Relaxed crystal structures

Ho6Pd2In (Immm), relaxed in r2SCAN:
{"group": "Immm", "cell": {"a": 9.388, "b": 9.748, "c": 10.269}, "sites": [["Ho", "8l", 0, 0.3, 0.2353], ["Ho", "8m", 0.1992, 0, 0.1723], ["Ho", "8n", 0.2914, 0.3176, 0], ["Pd", "4g", 0, 0.1547, 0], ["Pd", "4i", 0, 0, 0.3656], ["In", "2b", 0, 0.5, 0.5], ["In", "2d", 0.5, 0, 0.5]]}

Er6InGa2 (Immm), relaxed in r2SCAN:
{"group": "Immm", "cell": {"a": 9.52, "b": 9.518, "c": 10.457}, "sites": [["Er", "8l", 0, 0.2987, 0.32], ["Er", "8m", 0.2014, 0, 0.24], ["Er", "8n", 0.1827, 0.2775, 0], ["In", "2a", 0, 0, 0], ["In", "2c", 0.5, 0.5, 0], ["Ga", "4e", 0.3514, 0, 0], ["Ga", "4j", 0.5, 0, 0.3798]]}

Er6Ag2In (Immm), relaxed in r2SCAN:
{"group": "Immm", "cell": {"a": 9.72, "b": 9.716, "c": 10.231}, "sites": [["Er", "8l", 0, 0.2862, 0.323], ["Er", "8m", 0.2012, 0, 0.2391], ["Er", "8n", 0.1835, 0.2788, 0], ["In", "2a", 0, 0, 0], ["In", "2c", 0.5, 0.5, 0], ["Ag", "4e", 0.3531, 0, 0], ["Ag", "4j", 0.5, 0, 0.3676]]}

Ho6Cu2Al (Immm), relaxed in r2SCAN:
{"group": "Immm", "cell": {"a": 9.23, "b": 9.703, "c": 10.043}, "sites": [["Ho", "8l", 0, 0.308, 0.2396], ["Ho", "8m", 0.1936, 0, 0.1743], ["Ho", "8n", 0.281, 0.3183, 0], ["Cu", "4g", 0, 0.167, 0], ["Cu", "4i", 0, 0, 0.38], ["Al", "2b", 0, 0.5, 0.5], ["Al", "2d", 0.5, 0, 0.5]]}

Ho6Cu2In (Immm), relaxed in r2SCAN:
{"group": "Immm", "cell": {"a": 9.292, "b": 9.783, "c": 10.149}, "sites": [["Ho", "8l", 0, 0.3018, 0.237], ["Ho", "8m", 0.1926, 0, 0.1767], ["Ho", "8n", 0.285, 0.3158, 0], ["Cu", "4g", 0, 0.1557, 0], ["Cu", "4i", 0, 0, 0.3807], ["In", "2b", 0, 0.5, 0.5], ["In", "2d", 0.5, 0, 0.5]]}

Ca6Ir2In (Immm), relaxed in r2SCAN:
{"group": "Immm", "cell": {"a": 9.537, "b": 9.745, "c": 10.935}, "sites": [["Ca", "8l", 0, 0.1729, 0.1592], ["Ca", "8m", 0.296, 0, 0.2483], ["Ca", "8n", 0.317, 0.2908, 0], ["Ir", "4e", 0.205, 0, 0], ["Ir", "4i", 0, 0, 0.3816], ["In", "2b", 0, 0.5, 0.5], ["In", "2d", 0.5, 0, 0.5]]}

La6InSi2 (Immm), relaxed in r2SCAN:
{"group": "Immm", "cell": {"a": 10.066, "b": 10.463, "c": 10.767}, "sites": [["La", "8l", 0, 0.2056, 0.241], ["La", "8m", 0.2931, 0, 0.32], ["La", "8n", 0.2752, 0.1825, 0], ["In", "2a", 0, 0, 0], ["In", "2c", 0.5, 0.5, 0], ["Si", "4g", 0, 0.3784, 0], ["Si", "4j", 0.5, 0, 0.1105]]}

Ho6Ga2Al (Immm), relaxed in r2SCAN:
{"group": "Immm", "cell": {"a": 9.499, "b": 9.537, "c": 10.406}, "sites": [["Ho", "8l", 0, 0.2975, 0.3212], ["Ho", "8m", 0.1969, 0, 0.2408], ["Ho", "8n", 0.1799, 0.2738, 0], ["Al", "2a", 0, 0, 0], ["Al", "2c", 0.5, 0.5, 0], ["Ga", "4e", 0.3486, 0, 0], ["Ga", "4j", 0.5, 0, 0.3795]]}
